Relaxed point defects in Ti3Fe3Al2 (R-3m)

Each is one defect in a periodic cell, named by the atoms that it adds and removes. Nearby atoms may have rearranged, and its site needn't be the most stable one. Unless it was free, the lattice is the bulk crystal's, which may come from another functional.

One Ti vacancy (Al12Fe18Ti17, net moment 19.7 μB), relaxed in r2SCAN:
47
Lattice="4.9458 8.5664 0 4.9458 -8.5664 0 4.9458 2.8555 -8.1641" pbc="T T T"
Ti 9.892 0 -7.729
Ti 7.433 4.291 -7.666
Ti 12.35 4.291 -7.666
Ti 9.892 8.55 -7.666
Fe 3.793 2.19 -6.212
Fe 6.099 2.19 -6.212
Fe 4.946 4.187 -6.212
Fe 9.892 4.35 -6.162
Fe 8.713 6.392 -6.162
Fe 11.071 6.392 -6.162
Al 8.612 -2.216 -6.112
Al 7.333 0 -6.112
Al 8.612 2.216 -6.112
Al 11.171 2.216 -6.112
Al 6.225 6.35 -6.112
Al 7.505 8.566 -6.112
Ti 7.475 -4.316 -4.622
Ti 4.946 0.065 -4.622
Ti 7.362 4.251 -4.622
Ti 9.892 0 -4.46
Ti 4.946 -2.855 -4.082
Fe 2.473 1.428 -4.082
Fe 7.419 1.428 -4.082
Fe 4.946 5.711 -4.082
Ti 4.946 2.855 -3.704
Ti 7.475 -1.395 -3.542
Ti 9.892 2.79 -3.542
Ti 7.362 7.171 -3.542
Al 7.333 -5.711 -2.052
Al 8.612 -3.495 -2.052
Al 3.666 0.639 -2.052
Al 6.225 0.639 -2.052
Al 7.505 2.855 -2.052
Al 6.225 5.072 -2.052
Fe 3.767 -3.536 -2.003
Fe 6.125 -3.536 -2.003
Fe 4.946 -1.494 -2.003
Fe 9.892 -1.331 -1.952
Fe 8.739 0.666 -1.952
Fe 11.045 0.666 -1.952
Ti 4.946 -5.695 -0.498
Ti 2.487 -1.436 -0.498
Ti 7.404 -1.436 -0.498
Ti 4.946 2.855 -0.435
Fe 2.473 -4.283 0
Fe 4.946 0 0
Fe 2.473 4.283 0

One Fe vacancy (Al12Fe17Ti18, net moment 18.1 μB), relaxed in r2SCAN:
47
Lattice="4.9458 8.5664 0 4.9458 -8.5664 0 4.9458 2.8555 -8.1641" pbc="T T T"
Fe 7.432 -1.436 -8.143
Fe 12.343 -1.415 -8.144
Fe 9.906 2.848 -8.143
Ti 5.198 2.71 -7.927
Ti 9.91 -0.011 -7.698
Ti 7.553 4.455 -7.657
Ti 9.81 8.364 -7.657
Ti 12.417 4.253 -7.595
Al 8.598 -2.182 -6.083
Al 7.228 0.072 -6.148
Al 11.134 2.211 -6.083
Al 8.498 2.271 -6.148
Fe 9.896 4.349 -6.133
Al 6.211 6.365 -6.097
Fe 8.706 6.395 -6.117
Fe 11.073 6.388 -6.133
Al 7.484 8.571 -6.097
Fe 3.793 2.149 -6.002
Fe 4.981 4.207 -6.002
Ti 7.461 -4.308 -4.593
Ti 4.888 0.036 -4.56
Ti 7.358 4.315 -4.56
Ti 9.864 0.016 -4.481
Ti 4.946 -2.856 -4.05
Fe 9.883 -2.823 -4.047
Fe 7.504 1.379 -4.039
Fe 12.332 1.419 -4.047
Ti 4.954 2.851 -3.635
Ti 7.454 -1.374 -3.546
Ti 9.862 2.798 -3.546
Ti 7.346 7.18 -3.528
Al 7.317 -5.697 -2.036
Fe 3.767 -3.562 -1.988
Fe 6.111 -3.528 -1.976
Al 8.592 -3.488 -2.036
Fe 4.968 -1.481 -1.988
Fe 9.896 -1.364 -1.978
Al 6.237 0.638 -2.02
Al 3.676 0.657 -2.029
Fe 11.075 0.679 -1.978
Al 7.511 2.846 -2.02
Al 6.215 5.055 -2.029
Fe 8.749 0.659 -1.94
Ti 2.636 -1.522 -0.615
Ti 4.948 -5.708 -0.473
Ti 7.418 -1.431 -0.473
Ti 5.002 2.823 -0.433

One Al vacancy (Al11Fe18Ti18, net moment 20.2 μB), relaxed in r2SCAN:
47
Lattice="4.9458 8.5664 0 4.9458 -8.5664 0 4.9458 2.8555 -8.1641" pbc="T T T"
Fe 7.433 7.137 -8.159
Ti 9.925 -0.022 -7.745
Ti 7.458 4.298 -7.662
Ti 9.907 8.501 -7.651
Ti 12.337 4.31 -7.566
Al 8.623 2.202 -6.177
Al 8.623 -2.202 -6.069
Al 7.352 0 -6.123
Fe 3.776 2.18 -6.102
Fe 6.133 2.158 -6.099
Al 11.177 2.209 -6.122
Fe 4.953 4.217 -6.099
Fe 9.899 4.349 -6.147
Al 6.231 6.357 -6.125
Fe 8.721 6.386 -6.144
Fe 11.079 6.408 -6.147
Al 7.527 8.566 -6.123
Ti 7.392 4.256 -4.68
Ti 7.458 -4.298 -4.584
Ti 4.961 0.065 -4.595
Ti 9.925 0.022 -4.501
Ti 4.961 -2.839 -4.066
Fe 2.487 1.43 -4.087
Fe 7.42 1.553 -4.061
Fe 4.983 5.671 -4.069
Ti 4.893 2.865 -3.684
Ti 9.869 2.823 -3.582
Ti 7.5 -1.313 -3.507
Ti 7.376 7.104 -3.542
Fe 11.063 0.672 -2.099
Al 6.248 4.886 -2.064
Fe 5.005 7.175 -2.081
Al 7.317 -5.711 -2.041
Fe 6.117 -3.528 -1.983
Al 8.614 -3.482 -2.036
Fe 5.005 -1.464 -2.001
Al 3.668 0.627 -2.047
Al 6.248 0.825 -2.018
Fe 8.713 0.904 -2.038
Fe 8.713 4.807 -2.044
Ti 2.555 -1.543 -0.575
Ti 4.923 -5.678 -0.5
Ti 7.376 -1.393 -0.54
Ti 4.893 2.846 -0.398
Fe 4.983 0.04 -0.013
Fe 7.42 4.158 -0.021
Ti 4.961 8.55 -0.016
